Relaxed surfaces of Mn2Ga2S5 (P-3m1)

Miller indices refer to the conventional cell with roughly a = 3.7 Å, c = 15.2 Å. A slab's termination, or an adsorbate's site, needn't be the most stable one. Unless it was free, the lattice is the bulk crystal's, which may come from another functional.

A (0001) slab (2 Ga, 2 Mn and 5 S atoms), relaxed in r2SCAN+rVV10+U:
9
Lattice="3.693 0 0 -1.8465 3.1982 0 0 0 26.3604" pbc="T T F"
S 1.846 1.066 7.134
Ga 0 2.132 8.127
S 0 2.132 10.311
Mn 1.846 1.066 11.674
S 0 0 13.18
Mn 0 2.132 14.686
S 1.846 1.066 16.049
Ga 1.846 1.066 18.233
S 0 2.132 19.226
